Relaxed crystal structures

RbH (Fm-3m), relaxed in PBE:
{"group": "Fm-3m", "cell": {"a": 6.05}, "sites": [["Rb", "4a", 0, 0, 0], ["H", "4b", 0.5, 0.5, 0.5]]}

Rb3MgH5 (I4/mcm), relaxed in PBE:
{"group": "I4/mcm", "cell": {"a": 7.968, "c": 12.398}, "sites": [["Rb", "4a", 0, 0, 0.25], ["Rb", "8h", 0.6814, 0.1814, 0], ["Mg", "4b", 0, 0.5, 0.25], ["H", "4c", 0, 0, 0], ["H", "16l", 0.1304, 0.6304, 0.1584]]}

Rb3YH6 (P21/c), relaxed in PBE:
{"group": "P2_1/n", "cell": {"a": 6.818, "b": 6.961, "c": 9.661, "beta": 90.14}, "sites": [["Y", "2a", 0, 0, 0], ["Rb", "2d", 0, 0, 0.5], ["Rb", "4e", 0.5087, 0.9627, 0.2487], ["H", "4e", 0.0912, 0.0462, 0.2142], ["H", "4e", 0.7406, 0.1745, 0.0413], ["H", "4e", 0.1677, 0.2562, 0.943]]}

Rb2NaYH6 (Fm-3m), relaxed in PBE:
{"group": "Fm-3m", "cell": {"a": 9.104}, "sites": [["Y", "4a", 0, 0, 0], ["Na", "4b", 0.5, 0.5, 0.5], ["Rb", "8c", 0.25, 0.25, 0.25], ["H", "24e", 0.2387, 0, 0]]}

Rb3Ca2H7 (I4/mmm), relaxed in PBE:
{"group": "I4/mmm", "cell": {"a": 4.525, "c": 23.902}, "sites": [["Rb", "2b", 0, 0, 0.5], ["Rb", "4e", 0, 0, 0.3136], ["Ca", "4e", 0, 0, 0.0955], ["H", "2a", 0, 0, 0], ["H", "4e", 0, 0, 0.1917], ["H", "8g", 0, 0.5, 0.095]]}

Rb3Yb2H7 (I4/mmm), relaxed in PBE:
{"group": "I4/mmm", "cell": {"a": 4.499, "c": 23.953}, "sites": [["Rb", "2b", 0, 0, 0.5], ["Rb", "4e", 0, 0, 0.3126], ["Yb", "4e", 0, 0, 0.0947], ["H", "2a", 0, 0, 0], ["H", "4e", 0, 0, 0.1896], ["H", "8g", 0, 0.5, 0.0951]]}

RbLiH2 (P4/nmm), relaxed in PBE:
{"group": "P4/nmm", "origin": 2, "cell": {"a": 4.054, "c": 8.15}, "sites": [["H", "2a", 0.75, 0.25, 0], ["Li", "2c", 0.25, 0.25, 0.076], ["H", "2c", 0.25, 0.25, 0.311], ["Rb", "2c", 0.25, 0.25, 0.6891]]}

Rb3Ca2H6 (I4/mmm), relaxed in PBE:
{"group": "I4/mmm", "cell": {"a": 4.545, "c": 24.267}, "sites": [["Rb", "2b", 0, 0, 0.5], ["Rb", "4e", 0, 0, 0.3127], ["Ca", "4e", 0, 0, 0.0994], ["H", "4e", 0, 0, 0.1927], ["H", "8g", 0, 0.5, 0.0979]]}

Rb3La2H6 (P-3m1), relaxed in PBE:
{"group": "P-3m1", "cell": {"a": 4.06, "c": 18.851}, "sites": [["La", "2d", "1/3", "2/3", 0.084], ["H", "2d", "2/3", "1/3", 0.0419], ["H", "2c", 0, 0, 0.1145], ["Rb", "2d", "2/3", "1/3", 0.3078], ["H", "2d", "1/3", "2/3", 0.4044], ["Rb", "1b", 0, 0, 0.5]]}

Rb3Eu2H7 (I4/mmm), relaxed in PBE:
{"group": "I4/mmm", "cell": {"a": 4.704, "c": 24.551}, "sites": [["Rb", "2b", 0, 0, 0.5], ["Rb", "4e", 0, 0, 0.3114], ["Eu", "4e", 0, 0, 0.0969], ["H", "2a", 0, 0, 0], ["H", "4e", 0, 0, 0.1946], ["H", "8g", 0, 0.5, 0.0972]]}
